Relaxed point defects in TiSn4O10 (P-1)

Each is one defect in a periodic cell, named by the atoms that it adds and removes. Nearby atoms may have rearranged, and its site needn't be the most stable one. Unless it was free, the lattice is the bulk crystal's, which may come from another functional.

One O vacancy (O79Sn32Ti8, charge +2), loosely relaxed in r2SCAN:
119
Lattice="9.4578 -5.6792 0.0118 9.4711 5.6783 -0.0092 0.011 2.6029 13.1172" pbc="T T T"
Sn 7.114 -2.825 0.012
Sn 9.458 0.004 0.004
Sn 14.269 0.075 0.022
Sn 11.833 2.842 0.005
Sn 9.331 5.469 0.044
Sn 12.006 -2.699 0.106
O 3.195 1.15 0.704
O 8.065 -4.488 0.782
O 7.962 1.138 0.766
O 12.738 1.172 0.772
O 3.831 -1.669 0.856
O 8.558 -1.655 0.871
O 13.407 -1.578 0.885
O 8.507 3.899 0.926
O 10.825 -2.985 1.729
O 6.133 -2.956 1.814
O 10.398 -0.183 1.846
O 6.101 2.72 1.819
O 10.854 2.73 1.817
O 10.348 5.482 1.835
O 5.62 -0.16 1.852
O 15.165 -0.142 1.88
Ti 4.735 -1.743 2.615
Ti 9.438 -1.718 2.621
Sn 2.347 1.081 2.591
Sn 7.085 1.091 2.613
Sn 11.84 1.093 2.612
Sn 16.6 1.116 2.639
Ti 14.267 -1.713 2.684
Ti 9.488 3.912 2.675
O 3.816 2.373 3.337
O 8.583 -3.315 3.373
O 3.338 -0.551 3.384
O 8.08 -0.554 3.396
O 12.84 -0.543 3.398
O 8.552 2.346 3.368
O 13.292 2.359 3.352
O 8.11 5.136 3.413
O 10.393 -1.843 4.341
O 5.638 -1.837 4.356
O 1.472 1.005 4.438
O 6.199 1.006 4.448
O 10.936 1.002 4.441
O 5.669 3.843 4.381
O 10.394 3.836 4.37
O 15.685 1.016 4.466
Sn 9.476 -3.478 5.243
Sn 7.096 -0.672 5.222
Sn 11.844 -0.677 5.208
Sn 4.721 2.18 5.218
Sn 9.465 2.185 5.214
Sn 14.183 2.178 5.207
Sn 7.134 5.025 5.235
Sn 11.864 5.014 5.215
O 8.003 -2.314 6.047
O 3.827 0.53 6.048
O 8.553 0.53 6.025
O 13.282 0.516 6.037
O 12.769 3.378 6.049
O 12.748 -2.307 6.057
O 8.04 3.383 6.054
O 8.572 6.225 6.05
O 10.365 -3.592 7.109
O 6.164 -0.785 7.066
O 10.905 -0.777 7.064
O 15.072 2.043 7.076
O 5.646 2.077 7.078
O 10.395 2.105 7.055
O 6.195 4.914 7.078
O 10.935 4.917 7.069
Sn 9.499 0.467 7.841
Sn 7.025 -2.455 7.861
Sn 11.821 -2.409 7.906
Sn 4.744 0.42 7.903
Sn 14.177 0.383 7.894
Sn 7.101 3.269 7.891
Sn 11.844 3.281 7.899
Sn 9.483 6.082 7.891
O 8.51 -1.233 8.66
O 3.25 1.592 8.671
O 8.007 1.585 8.662
O 12.711 1.574 8.672
O 17.492 1.625 8.698
O 13.274 -1.256 8.772
O 8.56 4.438 8.768
O 13.314 4.431 8.763
O 10.35 0.227 9.721
O 10.863 3.141 9.725
O 6.132 3.151 9.72
O 15.631 3.163 9.731
O 10.841 -2.48 9.778
O 5.661 0.24 9.764
O 15.076 0.243 9.782
O 10.381 5.929 9.758
Ti 9.33 -1.333 10.262
Sn 2.367 1.502 10.5
Sn 7.123 1.501 10.5
Sn 11.832 1.486 10.509
Sn 16.561 1.496 10.501
Ti 4.747 4.302 10.481
Ti 9.483 4.337 10.503
Ti 14.188 4.344 10.507
O 3.845 2.733 11.239
O 8.668 -2.828 11.324
O 8.163 -0.151 11.313
O 12.721 -0.202 11.321
O 13.317 2.744 11.273
O 8.572 2.77 11.252
O 12.808 5.543 11.3
O 8.111 5.587 11.323
O 15.147 4.298 12.235
O 10.879 1.34 12.331
O 6.241 1.438 12.334
O 5.597 4.274 12.252
O 10.383 4.262 12.26
O 15.751 1.488 12.37
O 10.953 7.17 12.352
Sn 4.736 2.578 13.104
Sn 7.065 5.403 13.106

One O vacancy (O79Sn32Ti8, charge +1, atomic moments summing to 0.7 μB), loosely relaxed in r2SCAN:
119
Lattice="9.4578 -5.6792 0.0118 9.4711 5.6783 -0.0092 0.011 2.6029 13.1172" pbc="T T T"
Sn 7.093 -2.839 0.015
Sn 0.032 0.019 0.03
Sn 9.459 0 0.005
Sn 14.219 0.02 0.006
Sn 11.839 2.836 0
Sn 7.112 2.852 -0.004
Sn 11.897 -2.798 0.064
O 7.997 -4.495 0.794
O 3.242 1.142 0.759
O 7.996 1.176 0.775
O 12.728 1.161 0.771
O 8.584 4.038 0.842
O 3.839 -1.67 0.862
O 8.551 -1.659 0.871
O 13.329 -1.642 0.87
O 10.83 -2.974 1.801
O 6.114 -2.945 1.826
O 6.135 2.747 1.813
O 10.848 2.718 1.805
O 5.641 -0.157 1.858
O 10.384 -0.182 1.854
O 15.118 -0.154 1.869
O 10.398 5.495 1.902
Ti 4.734 -1.739 2.618
Ti 9.437 -1.735 2.618
Ti 14.236 -1.723 2.648
Sn 2.375 1.097 2.629
Sn 7.095 1.102 2.617
Sn 11.831 1.089 2.614
Sn 16.571 1.107 2.63
Ti 9.474 3.935 2.606
O 8.561 -3.319 3.383
O 3.364 -0.543 3.409
O 8.079 -0.549 3.398
O 12.827 -0.549 3.397
O 3.835 2.367 3.357
O 8.557 2.359 3.361
O 13.285 2.36 3.355
O 8.085 5.128 3.394
O 5.644 -1.843 4.365
O 10.38 -1.839 4.358
O 10.939 1.004 4.446
O 5.656 3.844 4.369
O 10.389 3.848 4.351
O 1.49 1.021 4.469
O 6.204 1.011 4.451
O 15.671 1.008 4.459
Sn 9.471 -3.48 5.246
Sn 7.103 -0.669 5.22
Sn 11.84 -0.68 5.211
Sn 4.731 2.185 5.231
Sn 9.47 2.199 5.206
Sn 14.182 2.18 5.21
Sn 7.127 5.015 5.221
Sn 11.854 5.007 5.217
O 8.559 0.536 6.025
O 13.28 0.515 6.036
O 8.569 6.216 6.04
O 8.008 -2.31 6.053
O 12.748 -2.307 6.064
O 3.829 0.526 6.051
O 8.033 3.379 6.05
O 12.765 3.375 6.051
O 10.362 -3.59 7.116
O 6.171 -0.781 7.067
O 10.907 -0.776 7.067
O 15.078 2.045 7.073
O 5.649 2.076 7.086
O 10.392 2.102 7.056
O 6.191 4.908 7.068
O 10.931 4.914 7.069
Sn 7.032 -2.448 7.866
Sn 11.821 -2.405 7.916
Sn 4.743 0.414 7.902
Sn 14.18 0.382 7.893
Sn 9.495 0.458 7.851
Sn 7.102 3.273 7.895
Sn 11.84 3.279 7.9
Sn 9.48 6.083 7.887
O 8.52 -1.239 8.685
O 3.257 1.592 8.674
O 8.004 1.585 8.66
O 12.711 1.573 8.665
O 17.477 1.611 8.681
O 13.284 -1.258 8.774
O 8.564 4.436 8.759
O 13.31 4.43 8.758
O 10.347 0.225 9.724
O 6.135 3.15 9.724
O 10.858 3.137 9.719
O 15.615 3.154 9.721
O 10.388 5.922 9.75
O 10.848 -2.494 9.78
O 5.662 0.237 9.76
O 15.089 0.241 9.766
Ti 9.328 -1.371 10.317
Sn 2.378 1.496 10.505
Sn 7.125 1.496 10.5
Sn 11.82 1.474 10.499
Sn 16.564 1.494 10.502
Ti 4.761 4.315 10.507
Ti 9.484 4.339 10.507
Ti 14.192 4.334 10.511
O 3.854 2.742 11.25
O 8.61 -2.863 11.275
O 8.14 -0.157 11.319
O 12.752 -0.186 11.313
O 13.301 2.74 11.256
O 8.571 2.763 11.254
O 12.825 5.531 11.293
O 8.102 5.563 11.298
O 15.12 4.272 12.245
O 6.234 1.431 12.337
O 10.891 1.365 12.33
O 15.702 1.458 12.348
O 5.638 4.279 12.261
O 10.385 4.255 12.251
O 10.977 7.125 12.337
Sn 4.752 2.591 13.115

One Ti vacancy (O80Sn32Ti7, charge -4), loosely relaxed in r2SCAN:
119
Lattice="9.4578 -5.6792 0.0118 9.4711 5.6783 -0.0092 0.011 2.6029 13.1172" pbc="T T T"
Sn 4.732 0.007 0.008
O 7.957 -4.533 0.809
O 3.357 1.208 0.849
O 8.001 1.152 0.781
O 12.737 1.171 0.79
O 3.819 -1.664 0.883
O 8.564 -1.66 0.915
O 13.276 -1.671 0.896
O 8.569 3.997 0.869
O 6.111 -2.943 1.801
O 6.128 2.727 1.824
O 10.871 2.737 1.816
O 10.903 -2.894 1.91
O 0.901 -0.168 1.87
O 5.65 -0.168 1.892
O 15.082 -0.17 1.869
O 10.369 -0.141 1.873
Ti 9.49 -1.752 2.605
Ti 14.187 -1.755 2.602
Ti 4.751 -1.746 2.591
Sn 2.365 1.087 2.614
Sn 7.121 1.096 2.625
Sn 11.833 1.1 2.624
Sn 16.557 1.095 2.606
Ti 9.479 3.959 2.552
O 8.56 -3.326 3.356
O 3.34 -0.559 3.399
O 12.81 -0.554 3.41
O 8.087 -0.543 3.411
O 13.302 2.349 3.37
O 3.827 2.359 3.387
O 8.569 2.355 3.373
O 8.077 5.126 3.385
O 5.645 -1.825 4.343
O 10.369 -1.819 4.394
O 1.464 1.01 4.439
O 6.205 1.022 4.449
O 15.672 1.012 4.442
O 10.375 3.844 4.364
O 5.649 3.853 4.361
O 10.955 1.018 4.459
Sn 9.451 -3.48 5.226
Sn 7.122 -0.657 5.226
Sn 11.852 -0.669 5.241
Sn 4.734 2.204 5.238
Sn 9.468 2.189 5.244
Sn 14.218 2.215 5.231
Sn 7.122 5.007 5.207
Sn 11.835 5.008 5.207
O 7.946 -2.359 5.974
O 3.812 0.535 6.011
O 8.564 0.535 6.039
O 13.316 0.538 6.035
O 8.012 3.374 6.048
O 12.754 3.38 6.041
O 8.576 6.191 6.014
O 12.762 -2.3 6.085
O 10.378 -3.614 7.044
O 6.084 -0.814 6.99
O 10.94 -0.756 7.046
O 6.183 4.905 7.05
O 5.667 2.066 7.062
O 10.38 2.083 7.075
O 15.136 2.073 7.059
O 10.915 4.92 7.057
Sn 7.098 -2.386 7.912
Sn 4.734 0.401 7.877
Sn 14.226 0.433 7.91
Sn 7.087 3.28 7.919
Sn 11.813 3.274 7.902
Sn 9.476 6.121 7.898
Sn 11.782 -2.378 7.961
Sn 9.472 0.367 7.983
O 8.479 -1.21 8.561
O 17.406 1.55 8.627
O 3.312 1.578 8.639
O 7.98 1.624 8.655
O 12.816 1.664 8.67
O 8.566 4.442 8.734
O 13.279 4.44 8.735
O 13.327 -1.225 8.759
O 10.882 -2.61 9.686
O 5.641 0.22 9.733
O 10.473 0.393 9.659
O 6.125 3.134 9.741
O 15.531 3.123 9.7
O 10.889 3.224 9.733
O 10.375 5.909 9.744
O 15.143 0.234 9.752
Sn 2.353 1.543 10.492
Sn 7.136 1.462 10.51
Sn 11.827 1.496 10.492
Sn 16.581 1.508 10.512
Ti 4.73 4.348 10.518
Ti 9.476 4.345 10.506
Ti 14.221 4.337 10.485
O 12.879 -0.103 11.332
O 17.942 2.6 11.343
O 3.842 2.787 11.273
O 8.58 2.777 11.258
O 13.267 2.771 11.26
O 8.058 5.471 11.287
O 12.826 5.566 11.278
O 8.066 -0.04 11.366
O 15.592 1.36 12.346
O 15.071 4.245 12.257
O 5.659 4.26 12.271
O 10.375 4.263 12.275
O 6.166 1.446 12.371
O 11.007 1.479 12.389
O 10.977 7.091 12.354
O 10.436 -1.427 12.475
Sn 9.465 -3.022 13.022
Sn 7.134 -0.266 13.071
Sn 11.829 -0.256 13.114
Sn 9.475 2.57 13.102
Sn 14.181 2.578 13.1
Sn 7.121 5.433 13.108
Sn 11.854 5.433 13.091

One Ti vacancy (O80Sn32Ti7, charge -3, atomic moments summing to 0.8 μB), loosely relaxed in r2SCAN:
119
Lattice="9.4578 -5.6792 0.0118 9.4711 5.6783 -0.0092 0.011 2.6029 13.1172" pbc="T T T"
Sn 4.733 0.007 0.008
O 7.962 -4.528 0.8
O 3.341 1.202 0.836
O 8.001 1.158 0.78
O 12.736 1.171 0.788
O 3.822 -1.661 0.879
O 8.565 -1.659 0.898
O 13.281 -1.668 0.889
O 8.572 4.005 0.863
O 6.113 -2.942 1.807
O 6.127 2.729 1.821
O 10.867 2.736 1.816
O 10.893 -2.901 1.895
O 0.902 -0.166 1.866
O 5.649 -0.166 1.887
O 15.088 -0.168 1.869
O 10.37 -0.144 1.873
Ti 9.483 -1.751 2.604
Ti 14.187 -1.754 2.604
Ti 4.75 -1.743 2.597
Sn 2.365 1.089 2.615
Sn 7.118 1.098 2.624
Sn 11.835 1.102 2.624
Sn 16.56 1.095 2.607
Ti 9.477 3.957 2.559
O 8.56 -3.325 3.359
O 3.342 -0.556 3.4
O 12.811 -0.553 3.407
O 8.087 -0.545 3.408
O 3.827 2.359 3.382
O 8.567 2.357 3.372
O 13.301 2.352 3.37
O 8.079 5.127 3.385
O 5.645 -1.826 4.348
O 10.369 -1.822 4.389
O 1.467 1.011 4.445
O 15.674 1.011 4.444
O 5.649 3.85 4.36
O 10.376 3.843 4.363
O 6.206 1.019 4.45
O 10.952 1.016 4.458
Sn 9.455 -3.481 5.23
Sn 7.121 -0.659 5.225
Sn 11.85 -0.669 5.235
Sn 4.735 2.2 5.234
Sn 9.468 2.189 5.241
Sn 14.215 2.209 5.229
Sn 7.121 5.005 5.206
Sn 11.837 5.006 5.207
O 7.959 -2.351 5.989
O 3.812 0.534 6.019
O 8.563 0.532 6.041
O 13.31 0.535 6.035
O 8.015 3.374 6.05
O 12.756 3.379 6.044
O 8.575 6.193 6.014
O 12.76 -2.302 6.076
O 6.102 -0.807 7.007
O 10.373 -3.612 7.066
O 10.937 -0.758 7.052
O 5.659 2.066 7.068
O 10.378 2.078 7.078
O 15.13 2.072 7.063
O 6.183 4.903 7.052
O 10.916 4.915 7.058
Sn 7.096 -2.393 7.909
Sn 11.795 -2.383 7.941
Sn 4.73 0.401 7.879
Sn 14.219 0.426 7.904
Sn 7.088 3.275 7.913
Sn 11.816 3.27 7.9
Sn 9.47 6.103 7.89
Sn 9.469 0.37 7.968
O 8.502 -1.228 8.587
O 3.294 1.582 8.647
O 17.414 1.551 8.631
O 7.981 1.614 8.659
O 12.8 1.648 8.672
O 8.566 4.435 8.74
O 13.281 4.439 8.74
O 13.316 -1.233 8.762
O 10.885 -2.569 9.713
O 5.638 0.228 9.738
O 10.459 0.373 9.677
O 6.125 3.141 9.736
O 15.543 3.128 9.703
O 10.885 3.214 9.732
O 10.372 5.923 9.742
O 15.134 0.236 9.75
Sn 2.363 1.526 10.499
Sn 7.124 1.477 10.507
Sn 11.833 1.503 10.497
Sn 16.579 1.504 10.506
Ti 9.475 4.345 10.507
Ti 14.22 4.336 10.488
Ti 4.734 4.352 10.519
O 8.056 -0.073 11.34
O 12.868 -0.106 11.327
O 17.962 2.618 11.323
O 3.839 2.783 11.266
O 8.581 2.769 11.259
O 13.278 2.771 11.261
O 8.061 5.481 11.287
O 12.827 5.559 11.284
O 15.611 1.377 12.343
O 5.656 4.263 12.267
O 10.376 4.269 12.27
O 15.08 4.253 12.256
O 10.975 7.098 12.35
O 10.424 -1.417 12.445
O 6.177 1.448 12.365
O 10.999 1.475 12.382
Sn 9.469 -3.026 13.037
Sn 7.127 -0.257 13.086
Sn 11.832 -0.251 13.118
Sn 9.481 2.584 13.109
Sn 14.19 2.586 13.106
Sn 7.12 5.437 13.11
Sn 11.854 5.437 13.1

One Sn vacancy (O80Sn31Ti8, charge -4), loosely relaxed in r2SCAN:
119
Lattice="9.4578 -5.6792 0.0118 9.4711 5.6783 -0.0092 0.011 2.6029 13.1172" pbc="T T T"
Sn 7.098 -2.82 0.012
Sn 4.697 0.032 0.004
Sn 14.203 -0.017 0.015
O 7.996 -4.493 0.799
O 3.273 1.106 0.764
O 8.04 1.166 0.77
O 12.727 1.171 0.773
O 3.845 -1.715 0.87
O 8.515 -1.636 0.882
O 13.376 -1.629 0.914
O 8.561 4.013 0.851
O 6.107 -2.95 1.821
O 6.149 2.69 1.809
O 10.861 2.736 1.82
O 10.358 5.496 1.848
O 5.669 -0.201 1.874
O 10.351 -0.124 1.895
O 15.145 -0.128 1.863
O 10.738 -2.97 2.029
Ti 14.121 -1.798 2.501
Sn 2.398 1.119 2.503
Ti 9.547 -1.804 2.558
Ti 4.734 -1.734 2.593
Sn 7.136 1.07 2.613
Sn 11.834 1.08 2.616
Sn 16.561 1.103 2.63
Ti 9.475 3.949 2.591
O 8.467 -3.299 3.437
O 3.35 -0.566 3.383
O 12.801 -0.554 3.415
O 8.082 -0.536 3.423
O 3.834 2.347 3.371
O 13.29 2.34 3.372
O 8.564 2.366 3.379
O 8.105 5.131 3.398
O 5.632 -1.847 4.376
O 10.328 -1.795 4.443
O 1.487 1.005 4.406
O 5.673 3.837 4.373
O 10.384 3.843 4.364
O 6.208 0.999 4.451
O 10.956 1.03 4.471
O 15.664 1 4.474
Sn 9.472 -3.496 5.211
Sn 7.127 -0.694 5.198
Sn 11.837 -0.677 5.22
Sn 4.757 2.211 5.205
Sn 9.47 2.189 5.234
Sn 14.194 2.188 5.229
Sn 7.11 4.989 5.202
Sn 11.853 5.025 5.188
O 12.743 -2.317 6.047
O 3.831 0.536 6.027
O 8.556 0.527 6.049
O 8.583 6.188 6.017
O 8.013 -2.324 6.067
O 13.278 0.534 6.057
O 8.04 3.374 6.07
O 12.75 3.378 6.05
O 6.17 -0.773 7.047
O 6.198 4.924 7.049
O 10.39 -3.614 7.07
O 10.925 -0.762 7.081
O 5.655 2.073 7.067
O 10.38 2.063 7.089
O 15.099 2.091 7.09
O 10.931 4.901 7.056
Sn 7.1 -2.389 7.914
Sn 11.831 -2.402 7.907
Sn 4.739 0.411 7.882
Sn 9.452 0.389 7.911
Sn 14.196 0.417 7.917
Sn 7.084 3.294 7.918
Sn 11.828 3.255 7.918
Sn 9.487 6.09 7.878
O 3.254 1.57 8.645
O 17.474 1.598 8.645
O 13.339 -1.283 8.685
O 8.537 -1.238 8.743
O 8.002 1.601 8.665
O 12.723 1.595 8.71
O 8.578 4.448 8.74
O 13.298 4.436 8.742
O 10.867 -2.525 9.713
O 5.646 0.234 9.737
O 15.2 0.22 9.692
O 10.376 0.253 9.746
O 6.129 3.135 9.692
O 15.577 3.146 9.709
O 10.861 3.167 9.733
O 10.391 5.938 9.734
Sn 2.376 1.52 10.5
Sn 7.075 1.53 10.503
Sn 16.578 1.496 10.49
Ti 9.476 4.334 10.523
Ti 14.206 4.329 10.516
Ti 9.547 -1.281 10.627
Sn 11.812 1.482 10.613
Ti 4.664 4.405 10.558
O 12.929 -0.11 11.099
O 3.859 2.724 11.221
O 8.541 2.8 11.242
O 8.061 -0.09 11.308
O 17.994 2.726 11.255
O 13.323 2.782 11.259
O 8.103 5.549 11.295
O 12.82 5.543 11.286
O 10.292 -1.451 12.213
O 5.695 4.236 12.234
O 10.365 4.315 12.246
O 6.171 1.434 12.347
O 15.671 1.413 12.329
O 15.121 4.265 12.256
O 10.954 7.107 12.334
O 10.938 1.495 12.353
Sn 9.464 -3.063 13.112
Sn 9.513 2.567 13.112
Sn 7.112 5.42 13.105
Sn 11.846 5.441 13.112

One Sn vacancy (O80Sn31Ti8, charge -3, atomic moments summing to 0.8 μB), relaxed in r2SCAN:
119
Lattice="9.4578 -5.6792 0.0118 9.4711 5.6783 -0.0092 0.011 2.6029 13.1172" pbc="T T T"
Sn 7.097 -2.83 0.009
Sn 9.484 -0.02 0
Sn 14.208 -0.013 0.017
O 7.995 -4.496 0.799
O 3.276 1.116 0.762
O 8.024 1.168 0.772
O 12.724 1.17 0.772
O 3.843 -1.702 0.867
O 8.525 -1.641 0.874
O 13.368 -1.631 0.909
O 8.565 4.013 0.852
O 6.111 -2.939 1.821
O 6.144 2.701 1.809
O 10.862 2.739 1.819
O 10.366 5.503 1.842
O 5.659 -0.185 1.873
O 10.352 -0.125 1.887
O 15.139 -0.123 1.865
O 10.747 -2.964 2.022
Ti 14.119 -1.79 2.504
Sn 2.385 1.118 2.524
Ti 9.544 -1.803 2.563
Ti 4.732 -1.733 2.601
Sn 7.128 1.082 2.621
Sn 11.836 1.088 2.618
Sn 16.559 1.104 2.63
Ti 9.476 3.95 2.597
O 8.476 -3.3 3.429
O 3.346 -0.562 3.38
O 12.796 -0.555 3.41
O 8.076 -0.537 3.413
O 3.835 2.344 3.36
O 13.294 2.344 3.37
O 8.566 2.366 3.377
O 8.104 5.133 3.394
O 5.632 -1.841 4.374
O 10.329 -1.793 4.438
O 1.484 1.008 4.414
O 5.668 3.84 4.371
O 10.384 3.845 4.363
O 6.207 1.002 4.453
O 10.955 1.03 4.467
O 15.667 1.005 4.473
Sn 9.468 -3.494 5.215
Sn 7.126 -0.689 5.2
Sn 11.837 -0.672 5.225
Sn 4.757 2.213 5.207
Sn 9.47 2.192 5.235
Sn 14.198 2.191 5.23
Sn 7.109 4.99 5.202
Sn 11.852 5.025 5.192
O 12.741 -2.316 6.044
O 3.829 0.539 6.026
O 8.559 0.526 6.046
O 12.751 3.379 6.049
O 8.582 6.188 6.016
O 8.011 -2.322 6.065
O 13.281 0.535 6.055
O 8.038 3.373 6.068
O 6.173 -0.774 7.048
O 10.387 -3.614 7.073
O 10.927 -0.763 7.084
O 5.651 2.074 7.071
O 10.381 2.061 7.09
O 15.1 2.09 7.09
O 6.199 4.922 7.052
O 10.931 4.899 7.058
Sn 7.1 -2.391 7.915
Sn 11.831 -2.408 7.904
Sn 4.74 0.408 7.88
Sn 9.453 0.387 7.91
Sn 14.2 0.414 7.913
Sn 7.084 3.29 7.916
Sn 11.83 3.253 7.914
Sn 9.484 6.087 7.876
O 3.256 1.569 8.649
O 17.472 1.594 8.646
O 13.338 -1.286 8.689
O 8.542 -1.24 8.745
O 8.003 1.598 8.663
O 12.727 1.592 8.701
O 8.578 4.441 8.743
O 13.297 4.433 8.744
O 10.871 -2.524 9.718
O 5.644 0.234 9.739
O 15.192 0.22 9.7
O 6.134 3.137 9.703
O 15.577 3.145 9.714
O 10.864 3.161 9.736
O 10.387 5.935 9.736
O 10.375 0.256 9.757
Sn 2.374 1.512 10.498
Sn 7.082 1.519 10.496
Sn 16.58 1.495 10.489
Ti 9.478 4.333 10.515
Ti 14.205 4.329 10.51
Ti 9.549 -1.29 10.624
Sn 11.826 1.482 10.592
Ti 4.666 4.403 10.553
O 12.921 -0.115 11.105
O 3.857 2.726 11.229
O 8.552 2.785 11.244
O 8.066 -0.102 11.308
O 18 2.722 11.255
O 13.315 2.776 11.265
O 8.099 5.539 11.296
O 12.819 5.54 11.288
O 10.299 -1.449 12.218
O 5.685 4.242 12.242
O 10.367 4.302 12.249
O 6.185 1.432 12.345
O 15.673 1.417 12.329
O 15.116 4.266 12.255
O 10.957 7.109 12.335
O 10.934 1.484 12.354
Sn 9.46 -3.066 13.111
Sn 4.725 2.621 13.116
Sn 7.113 5.43 13.108
Sn 11.846 5.441 13.112

One interstitial Ti atom (O80Sn32Ti9, charge +4), loosely relaxed in r2SCAN:
121
Lattice="9.4578 -5.6792 0.0118 9.4711 5.6783 -0.0092 0.011 2.6029 13.1172" pbc="T T T"
O 8.026 -4.499 0.824
O 8.078 1.146 0.826
O 3.305 1.152 0.798
O 12.719 1.156 0.838
O 3.822 -1.674 0.913
O 8.515 -1.635 0.855
O 8.496 3.987 0.869
O 13.098 -1.659 1.08
O 10.789 -3.066 1.764
O 6.179 -2.929 1.834
O 5.668 -0.156 1.849
O 15.12 -0.167 1.803
O 6.139 2.707 1.768
O 10.789 2.721 1.771
O 10.329 5.449 1.827
O 10.557 -0.386 1.927
Ti 9.082 -1.771 2.59
Ti 4.802 -1.727 2.61
Ti 11.844 -1.749 2.599
Ti 14.598 -1.719 2.642
Sn 2.355 0.889 2.562
Sn 7.1 1.092 2.62
Sn 16.568 1.094 2.624
Ti 9.401 3.906 2.601
Sn 11.846 1.292 2.681
O 3.649 2.564 3.317
O 8.543 -3.32 3.443
O 8.528 2.343 3.391
O 13.338 2.414 3.409
O 8.021 5.1 3.387
O 3.412 -0.554 3.453
O 8.069 -0.528 3.45
O 12.876 -0.439 3.475
O 10.578 -1.847 4.174
O 10.391 3.845 4.32
O 5.715 -1.818 4.363
O 1.486 1.011 4.404
O 6.127 1.027 4.413
O 10.899 1.02 4.442
O 15.634 0.988 4.426
O 5.696 3.81 4.377
Sn 11.836 5.014 5.241
Sn 9.536 -3.449 5.272
Sn 7.06 -0.598 5.306
Sn 4.682 2.214 5.263
Sn 9.454 2.248 5.261
Sn 14.257 2.256 5.267
Sn 7.151 5.078 5.274
Sn 11.832 -0.522 5.38
O 8.535 0.581 6.048
O 8.589 6.271 6.037
O 8.098 -2.225 6.055
O 12.738 -2.228 6.06
O 3.79 0.567 6.06
O 13.309 0.61 6.081
O 8.035 3.429 6.071
O 12.787 3.408 6.068
O 10.435 -3.62 7.085
O 6.145 -0.794 7.1
O 10.837 -0.805 7.095
O 10.427 2.039 7.058
O 5.655 2.068 7.066
O 15.186 2.058 7.071
O 6.159 4.904 7.055
O 10.88 4.878 7.051
Sn 7.121 -2.412 7.914
Sn 11.835 -2.403 7.941
Sn 4.73 0.424 7.919
Sn 9.452 0.441 7.919
Sn 14.229 0.44 7.928
Sn 7.082 3.281 7.905
Sn 11.834 3.276 7.906
Sn 9.484 6.094 7.904
O 3.291 1.617 8.698
O 7.997 1.612 8.675
O 12.754 1.608 8.678
O 17.492 1.605 8.691
O 8.535 -1.218 8.772
O 13.286 -1.225 8.77
O 8.547 4.441 8.758
O 13.267 4.458 8.771
O 10.82 -2.555 9.728
O 6.11 3.119 9.721
O 10.825 3.117 9.7
O 15.558 3.132 9.707
O 10.418 5.886 9.739
O 5.665 0.224 9.763
O 10.386 0.218 9.764
O 15.143 0.205 9.755
Ti 9.441 -1.368 10.477
Sn 2.369 1.493 10.513
Sn 7.124 1.488 10.509
Sn 11.829 1.499 10.489
Sn 16.537 1.504 10.509
Ti 4.778 4.299 10.47
Ti 9.486 4.325 10.465
Ti 14.207 4.347 10.477
O 8.107 -0.139 11.319
O 12.892 -0.095 11.295
O 3.792 2.795 11.281
O 8.556 2.765 11.275
O 13.238 2.774 11.271
O 17.964 2.771 11.269
O 8.13 5.57 11.27
O 12.861 5.57 11.318
O 10.345 -1.51 12.243
O 10.411 4.218 12.247
O 6.208 1.377 12.339
O 5.671 4.206 12.259
O 15.086 4.198 12.259
O 10.93 7.077 12.338
O 10.962 1.348 12.365
O 15.599 1.35 12.361
Sn 11.839 -0.414 12.955
Sn 7.165 5.357 13.026
Sn 7.071 -0.32 13.065
Sn 4.755 2.545 13.089
Sn 9.525 2.576 13.082
Sn 14.137 2.566 13.083
Sn 11.854 5.418 13.091
Sn 9.424 8.206 13.075
